Relaxed structures: CaMgAsBr

Hydrostatic pressure was applied to CaMgAsBr. The atoms and the lattice relaxed at each pressure.

CaMgAsBr (Pmm2), at 1 GPa, relaxed in PBE (GPAW):
{"group": "Pmm2", "cell": {"a": 4.627, "b": 4.758, "c": 5.803}, "sites": [["As", "1b", 0, 0.5, 0.2815], ["Br", "1c", 0.5, 0, 0.8363], ["Ca", "1a", 0, 0, 0.5389], ["Mg", "1d", 0.5, 0.5, 0.1071]]}

CaMgAsBr (Pmm2), at 2 GPa, relaxed in PBE (GPAW):
{"group": "Pmm2", "cell": {"a": 4.211, "b": 5.485, "c": 4.237}, "sites": [["As", "1c", 0.5, 0, 0.8092], ["Br", "1b", 0, 0.5, 0.3086], ["Ca", "1a", 0, 0, 0.3093], ["Mg", "1d", 0.5, 0.5, 0.8092]]}

CaMgAsBr (Pmm2), at 3 GPa, relaxed in PBE (GPAW):
{"group": "Pmm2", "cell": {"a": 4.174, "b": 5.463, "c": 4.205}, "sites": [["As", "1c", 0.5, 0, 0.8093], ["Br", "1b", 0, 0.5, 0.3087], ["Ca", "1a", 0, 0, 0.3093], ["Mg", "1d", 0.5, 0.5, 0.8089]]}
